Relaxed point defects in ZnSnAsP (I212121)

Each is one defect in a periodic cell, named by the atoms that it adds and removes. Nearby atoms may have rearranged, and its site needn't be the most stable one. Unless it was free, the lattice is the bulk crystal's, which may come from another functional.

One interstitial Mg atom (As32MgP32Sn32Zn32, charge +1, atomic moments summing to 0.5 μB), relaxed in r2SCAN:
129
Lattice="-11.4738 11.5318 0 -11.4738 -11.5318 0 -11.4738 0 11.5572" pbc="T T T"
P -12.901 -8.735 0.001
P -18.653 -2.985 0.003
P -4.281 0.101 -0.001
P -12.896 8.538 0.013
P -15.743 5.807 0.058
Sn -14.083 4.105 1.191
Zn -11.473 -10.09 1.335
Zn -17.195 -4.312 1.332
Zn -11.477 -4.32 1.34
Zn -5.82 -4.243 1.29
Zn -17.203 1.449 1.331
Zn -5.719 1.456 1.333
Sn -14.343 -7.199 1.417
Sn -8.633 -7.232 1.388
Sn -2.861 -1.457 1.422
Sn -20.088 -1.448 1.422
Sn -14.339 -1.436 1.417
Sn -8.587 -1.428 1.441
Zn -11.394 1.396 1.354
Sn -8.594 4.329 1.42
Zn -11.507 7.153 1.37
As -15.873 2.931 2.816
As -15.936 -8.64 2.883
As -18.469 -5.754 2.876
As -12.74 -5.762 2.883
As -21.688 -2.902 2.881
As -15.933 -2.875 2.879
As -10.207 -2.87 2.877
As -24.217 0.001 2.886
As -18.458 -0.005 2.868
As -12.74 0.009 2.882
As -6.992 0.025 2.891
As -21.678 2.882 2.891
As -10.217 2.915 2.882
As -18.537 5.77 2.89
Mg -15.752 5.776 2.893
As -12.896 5.766 2.883
As -15.878 8.618 2.966
Sn -20.069 -4.318 4.345
Sn -14.342 -4.319 4.343
Sn -25.818 1.448 4.347
Sn -20.055 1.439 4.323
Sn -14.329 1.467 4.35
Sn -8.618 1.463 4.346
Zn -17.203 -7.195 4.423
Sn -8.635 -4.285 4.383
Zn -22.869 -1.386 4.407
Zn -17.196 -1.441 4.426
Zn -11.475 -1.43 4.437
Zn -22.948 4.333 4.428
Zn -11.505 4.386 4.401
Zn -17.22 10.106 4.441
Zn -17.289 4.255 4.496
Sn -14.076 7.436 4.58
P -15.741 5.737 5.717
P -18.653 -8.528 5.759
P -15.764 -5.863 5.776
P -21.523 -5.837 5.771
P -18.628 -2.784 5.768
P -12.904 -2.787 5.767
P -27.256 -0.078 5.789
P -21.462 -0.071 5.776
P -15.755 -0.094 5.764
P -10.039 -0.086 5.778
P -18.647 2.942 5.806
P -24.374 2.981 5.766
P -12.895 3.003 5.76
P -21.518 5.672 5.785
P -18.652 8.77 5.78
P -24.212 -2.534 5.989
Zn -20.088 -7.193 7.11
Zn -14.33 -7.204 7.116
Zn -20.049 -1.433 7.114
Zn -14.327 -1.444 7.121
Zn -8.62 -1.426 7.134
Zn -14.332 4.35 7.086
Zn -20.056 4.353 7.11
Sn -17.234 -10.068 7.196
Sn -17.201 -4.328 7.197
Sn -11.482 -4.317 7.212
Zn -25.849 -1.355 7.197
Sn -22.925 1.449 7.181
Sn -17.165 1.43 7.216
Sn -11.477 1.452 7.197
Sn -17.222 7.217 7.188
Sn -22.881 -4.288 7.258
As -24.541 -5.737 8.644
As -21.288 2.87 8.615
As -21.35 -8.64 8.66
As -18.8 -5.767 8.661
As -27.095 -2.878 8.66
As -21.28 -2.863 8.706
As -15.584 -2.905 8.669
As -30.288 0.008 8.664
As -24.495 0.014 8.665
As -18.785 0.004 8.661
As -13.069 0.003 8.663
As -27.09 2.892 8.66
As -15.584 2.912 8.658
As -24.543 5.752 8.677
As -18.802 5.777 8.667
As -21.351 8.65 8.673
Sn -22.96 -7.2 10.112
Sn -28.704 -1.447 10.127
Sn -22.921 -1.438 10.137
Sn -17.169 -1.425 10.11
Zn -25.842 1.375 10.134
Sn -28.691 4.325 10.138
Sn -22.881 4.302 10.064
Sn -17.199 4.337 10.125
Sn -22.953 10.091 10.133
Zn -25.803 -4.308 10.198
Zn -20.056 -4.348 10.22
Zn -31.563 1.438 10.2
Zn -20.048 1.45 10.2
Zn -14.324 1.453 10.203
Zn -25.805 7.188 10.243
Zn -20.088 7.203 10.218
P -24.21 2.553 11.337
P -27.236 -5.654 11.54
P -21.522 -5.663 11.545
P -18.649 -2.937 11.524
P -27.256 0.09 11.538
P -21.461 0.086 11.543
P -24.371 -2.969 11.552
P -32.988 0.097 11.55
P -30.12 2.776 11.551
P -18.63 2.796 11.552
P -21.525 5.847 11.556

One interstitial B atom (As12BP12Sn12Zn12, charge +3), loosely relaxed in r2SCAN:
49
Lattice="-2.8685 -8.6489 -5.7786 2.8685 -8.6489 5.7786 -11.4738 0 0" pbc="T T T"
P -7.615 -9.245 -5.347
Zn -8.688 -7.225 -4.361
Zn -2.79 -7.145 -4.445
Sn -5.439 -10.096 -4.3
Sn -11.546 -9.991 -4.247
As -7.284 -5.808 -2.955
As -1.608 -11.533 -2.867
As -7.298 -11.36 -2.942
As -4.009 -8.552 -2.857
As -1.597 -5.687 -2.891
As -9.972 -8.555 -2.786
Zn -8.708 -4.524 -1.463
Sn -5.785 -13.066 -1.419
Sn -11.428 -12.899 -1.413
Sn -5.717 -7.213 -1.447
Sn -11.56 -7.131 -1.36
Zn -2.887 -4.253 -1.376
Zn -2.859 -10.084 -1.336
Zn -8.673 -9.972 -1.306
P -4.352 -11.441 -0.085
P -4.236 -5.687 -0.067
P -10.021 -17.179 -0.005
P -7.183 -14.564 0.021
P -1.367 -14.475 0.006
P -9.969 -11.415 0.014
P -1.428 -8.767 0.008
P -7.151 -8.735 -0.022
P -1.367 -3.008 -0.049
P -10.035 -5.677 0.053
P -7.065 -2.87 0.099
B -5.523 -2.2 1.068
Sn -2.897 -12.967 1.34
Zn -5.738 -10.115 1.277
Zn 0.041 -10.075 1.308
Zn -5.678 -4.552 1.326
Zn 0.039 -4.298 1.342
Sn -8.57 -7.211 1.418
Sn -2.859 -7.242 1.38
Sn -8.554 -12.961 1.454
As -1.276 -11.539 2.791
As -4.565 -8.579 2.789
As -1.325 -5.74 2.827
As -6.93 -11.518 2.905
As 1.309 -8.686 2.887
As -7.012 -5.749 2.924
Sn -2.971 -10.116 4.062
Zn 0.322 -6.889 4.129
Sn -8.541 -10.091 4.356
Zn -5.739 -7.2 4.442

One interstitial B atom (As12BP12Sn12Zn12, charge +1), loosely relaxed in r2SCAN:
49
Lattice="-2.8685 -8.6489 -5.7786 2.8685 -8.6489 5.7786 -11.4738 0 0" pbc="T T T"
Sn -5.918 -10.082 -4.644
Zn -2.91 -7.288 -4.464
Zn -8.572 -7.169 -4.451
Sn -11.443 -9.991 -4.255
As -4.26 -8.811 -3.03
As -1.633 -5.793 -2.958
As -1.57 -11.505 -2.91
As -7.236 -5.776 -2.918
As -9.876 -8.514 -2.827
As -7.926 -12.082 -2.412
Zn -8.871 -4.627 -1.62
Sn -5.703 -7.313 -1.507
Sn -5.695 -12.957 -1.415
Sn -11.438 -12.917 -1.435
Zn -2.887 -10.069 -1.399
Sn -11.541 -7.151 -1.402
Zn -2.832 -4.306 -1.428
Zn -8.773 -9.98 -1.25
P -4.218 -16.912 -0.159
P -4.214 -5.777 -0.154
P -1.429 -2.958 -0.094
P -9.994 -17.205 -0.022
P -7.136 -14.508 0.014
P -1.367 -14.462 -0.015
P -4.262 -11.417 -0.017
P -7.149 -8.786 -0.034
P -1.458 -8.759 -0.025
P -10.076 -5.666 0.043
P -10.111 -11.386 0.086
P -6.491 -2.531 0.494
Zn -5.766 -4.706 1.145
Zn -5.699 -10.108 1.31
Zn -0.005 -4.214 1.293
Sn -8.62 -12.984 1.392
Sn -2.822 -12.929 1.4
Zn -0.07 -10.064 1.378
Sn -8.627 -7.269 1.387
Sn -2.849 -7.217 1.406
B -4.982 -2.491 1.658
As -1.272 -5.667 2.787
As -7.007 -11.518 2.858
As -1.293 -11.491 2.911
As -4.502 -8.617 2.858
As 1.26 -8.637 2.872
As -7.051 -5.824 2.856
Sn -8.593 -10.065 4.322
Sn -2.746 -9.86 4.281
Zn 0.102 -7.005 4.306
Zn -5.707 -7.172 4.451

One interstitial B atom (As12BP12Sn12Zn12, charge -1), loosely relaxed in r2SCAN:
49
Lattice="-2.8685 -8.6489 -5.7786 2.8685 -8.6489 5.7786 -11.4738 0 0" pbc="T T T"
P -12.877 -8.619 -5.706
Sn -5.701 -9.948 -4.497
Zn -8.501 -7.166 -4.475
Zn -2.834 -7.244 -4.397
Sn -11.619 -10.143 -4.132
As -7.898 -11.054 -3.681
As -4.106 -8.714 -2.856
As -9.92 -8.571 -2.903
As -1.608 -5.748 -2.874
As -7.27 -5.75 -2.848
As -1.697 -11.601 -2.705
Sn -5.957 -12.694 -1.52
Sn -11.387 -12.973 -1.401
Zn -8.594 -10.03 -1.431
Sn -11.526 -7.202 -1.401
Sn -5.681 -7.232 -1.429
Zn -8.702 -4.367 -1.408
Zn -2.845 -4.292 -1.311
Zn -2.921 -10.125 -1.179
P -4.059 -16.896 -0.123
P -9.888 -11.434 -0.064
P -7.093 -14.504 0.013
P -1.314 -14.473 0.045
P -7.092 -8.807 -0.035
P -1.41 -8.772 0.046
P -10.061 -5.714 0.012
P -4.236 -5.732 0.009
P -1.385 -2.954 0.005
P -4.302 -11.511 0.092
P -7.615 -3.365 0.391
B -6.05 -2.37 0.372
Zn 0.139 -10.101 1.276
Sn -8.557 -13.028 1.417
Zn -5.638 -10.097 1.393
Sn -8.55 -7.249 1.381
Zn -5.767 -4.656 1.417
Zn 0.007 -4.341 1.366
Sn -2.798 -12.952 1.457
Sn -2.79 -7.214 1.51
As -1.112 -11.521 2.826
As -7.01 -11.521 2.873
As 1.318 -8.618 2.86
As -1.342 -5.622 2.924
As -4.358 -8.703 2.971
As -6.971 -5.959 3.034
Sn -8.578 -10.081 4.347
Sn -2.498 -9.945 4.328
Zn 0.157 -6.948 4.301
Zn -5.613 -7.325 4.589

One interstitial B atom (As12BP12Sn12Zn12, charge -3), loosely relaxed in r2SCAN:
49
Lattice="-2.8685 -8.6489 -5.7786 2.8685 -8.6489 5.7786 -11.4738 0 0" pbc="T T T"
P -7.214 -8.623 -5.698
Zn -8.673 -7.258 -4.396
Zn -2.991 -7.124 -4.411
Sn -11.685 -10.002 -4.305
Sn -5.684 -10.022 -4.255
As -9.958 -8.686 -2.864
As -7.466 -5.775 -2.881
As -1.585 -5.765 -2.902
As -1.581 -11.614 -2.81
As -7.299 -11.435 -2.831
As -4.127 -8.565 -2.755
Sn -11.283 -13.357 -1.616
Sn -5.763 -13.06 -1.46
Sn -11.497 -7.201 -1.386
Zn -2.758 -4.228 -1.436
Zn -2.867 -10.163 -1.311
Sn -5.833 -7.106 -1.345
Zn -8.742 -4.353 -1.321
Zn -8.624 -10.053 -1.247
P -4.611 -5.102 -0.379
P -10.067 -11.508 -0.075
P -10.15 -17.079 -0.023
P -7.189 -14.543 0.035
P -1.544 -14.496 0.034
P -4.376 -11.469 0.001
P -1.4 -8.819 0.001
P -10.093 -5.707 0.049
P -7.259 -8.685 0.069
P -1.437 -2.951 0.062
P -7.426 -2.908 0.065
B -4.537 -6.295 1.059
Zn -5.788 -10.073 1.329
Zn 0.083 -10.122 1.268
Sn -8.637 -12.954 1.392
Zn -0.009 -4.329 1.39
Zn -5.879 -3.932 1.379
Sn -2.945 -13.004 1.458
Sn -2.806 -7.485 1.621
Sn -8.512 -6.989 1.702
As -5.95 -6.086 2.39
As -1.25 -11.525 2.791
As -7.067 -11.523 2.898
As 1.22 -8.696 2.9
As -1.238 -5.863 2.943
As -4.369 -8.959 3.067
Sn -8.664 -10.075 4.367
Sn -2.806 -10.314 4.49
Zn -5.615 -7.328 4.454
Zn -0.014 -7.301 4.523

One interstitial B atom (As12BP12Sn12Zn12, charge -2, atomic moments summing to 0.5 μB), loosely relaxed in r2SCAN:
49
Lattice="-2.8685 -8.6489 -5.7786 2.8685 -8.6489 5.7786 -11.4738 0 0" pbc="T T T"
P -7.185 -8.606 -5.71
Zn -8.667 -7.242 -4.433
Zn -2.966 -7.128 -4.387
Sn -11.659 -9.993 -4.288
Sn -5.68 -10.043 -4.276
As -7.284 -11.481 -2.855
As -9.926 -8.67 -2.862
As -1.554 -5.781 -2.865
As -7.49 -5.743 -2.914
As -1.606 -11.556 -2.796
As -4.134 -8.581 -2.775
Sn -11.356 -13.297 -1.603
Sn -5.733 -13.034 -1.429
Sn -11.462 -7.21 -1.353
Sn -5.868 -7.134 -1.446
Zn -2.774 -4.275 -1.41
Zn -8.647 -10.128 -1.301
Zn -2.878 -10.121 -1.284
Zn -8.708 -4.327 -1.309
P -4.668 -5.171 -0.402
P -10.089 -11.528 -0.061
P -10.14 -17.087 0.001
P -7.198 -14.535 0.006
P -4.36 -11.445 0.025
P -7.23 -8.76 -0.018
P -1.415 -8.781 0.035
P -1.432 -2.961 0.042
P -1.519 -14.478 0.072
P -10.054 -5.676 0.08
P -7.393 -2.9 0.085
B -4.624 -6.341 1.051
Zn 0.075 -10.105 1.286
Sn -8.632 -12.964 1.403
Zn -5.777 -10.075 1.351
Zn -0.004 -4.3 1.414
Zn -5.874 -3.981 1.386
Sn -2.924 -12.975 1.473
Sn -8.475 -7.113 1.533
Sn -2.833 -7.443 1.657
As -6.122 -6.145 2.379
As -1.232 -11.519 2.835
As -7.062 -11.52 2.904
As 1.279 -8.631 2.89
As -1.233 -5.838 2.95
As -4.374 -8.95 3.083
Sn -8.637 -10.065 4.375
Sn -2.799 -10.288 4.502
Zn -5.642 -7.335 4.458
Zn 0.009 -7.25 4.531

One interstitial B atom (As12BP12Sn12Zn12, atomic moments summing to 0.6 μB), loosely relaxed in r2SCAN:
49
Lattice="-2.8685 -8.6489 -5.7786 2.8685 -8.6489 5.7786 -11.4738 0 0" pbc="T T T"
P -12.876 -8.612 -5.707
Sn -5.664 -9.926 -4.505
Zn -8.507 -7.157 -4.471
Zn -2.827 -7.22 -4.406
Sn -11.611 -10.133 -4.134
As -7.752 -11.153 -3.564
As -4.098 -8.68 -2.866
As -9.915 -8.562 -2.916
As -7.286 -5.737 -2.857
As -1.599 -5.741 -2.881
As -1.699 -11.592 -2.715
Sn -5.858 -12.849 -1.489
Sn -11.394 -12.961 -1.403
Zn -8.6 -10.009 -1.428
Sn -11.517 -7.186 -1.405
Sn -5.693 -7.225 -1.441
Zn -8.684 -4.346 -1.405
Zn -2.851 -4.296 -1.33
Zn -2.922 -10.102 -1.216
P -4.07 -16.892 -0.105
P -9.905 -11.413 -0.068
P -7.137 -14.498 0.012
P -1.328 -14.458 0.039
P -7.108 -8.782 -0.034
P -1.406 -8.775 0.026
P -10.059 -5.686 0
P -4.23 -5.748 -0.006
P -1.397 -2.938 -0.027
P -4.339 -11.455 0.061
P -7.584 -3.376 0.423
B -5.985 -2.445 0.484
Zn 0.116 -10.099 1.277
Zn 0.013 -4.293 1.326
Sn -8.579 -12.984 1.424
Sn -2.831 -12.949 1.435
Zn -5.68 -10.072 1.4
Sn -8.575 -7.235 1.375
Zn -5.756 -4.719 1.416
Sn -2.82 -7.263 1.489
As -1.149 -11.523 2.823
As -7.012 -11.507 2.88
As 1.298 -8.612 2.855
As -1.319 -5.652 2.853
As -4.356 -8.74 3.004
As -6.996 -5.964 3.037
Sn -8.584 -10.058 4.34
Zn 0.155 -6.953 4.313
Sn -2.498 -9.979 4.402
Zn -5.634 -7.332 4.565

One interstitial B atom (As12BP12Sn12Zn12, charge +2, atomic moments summing to 0.5 μB), loosely relaxed in r2SCAN:
49
Lattice="-2.8685 -8.6489 -5.7786 2.8685 -8.6489 5.7786 -11.4738 0 0" pbc="T T T"
P -7.618 -9.25 -5.37
Zn -8.656 -7.271 -4.384
Zn -2.822 -7.123 -4.429
Sn -5.465 -10.093 -4.315
Sn -11.578 -10.003 -4.317
As -1.619 -11.535 -2.873
As -7.346 -11.292 -2.904
As -4.025 -8.561 -2.856
As -7.311 -5.803 -2.939
As -1.58 -5.703 -2.873
As -9.97 -8.616 -2.824
Sn -5.812 -13.049 -1.471
Sn -5.729 -7.214 -1.45
Sn -11.419 -12.883 -1.42
Sn -11.516 -7.162 -1.383
Zn -2.875 -4.257 -1.368
Zn -2.864 -10.094 -1.338
Zn -8.692 -9.975 -1.263
Zn -8.577 -4.434 -1.346
P -4.369 -11.45 -0.093
P -4.232 -5.692 -0.077
P -10.068 -17.129 -0.018
P -7.159 -14.568 0.024
P -1.373 -14.46 -0.007
P -9.977 -11.424 0.049
P -1.416 -8.777 -0.002
P -7.156 -8.73 -0.004
P -10.014 -5.677 0.037
P -1.361 -3.019 -0.031
P -7.096 -2.824 0.068
B -5.517 -2.227 1.064
Sn -2.92 -12.98 1.333
Zn -5.745 -10.124 1.289
Zn 0.018 -10.092 1.328
Zn -5.634 -4.486 1.302
Sn -2.859 -7.252 1.361
Sn -8.562 -7.196 1.431
Zn 0.039 -4.342 1.354
Sn -8.536 -12.984 1.465
As -1.292 -11.57 2.791
As -4.566 -8.571 2.777
As -1.326 -5.78 2.838
As -6.918 -11.535 2.932
As 1.309 -8.69 2.886
As -6.989 -5.712 2.9
Sn -2.947 -10.09 4.055
Zn 0.316 -6.92 4.149
Sn -8.544 -10.092 4.361
Zn -5.738 -7.176 4.438
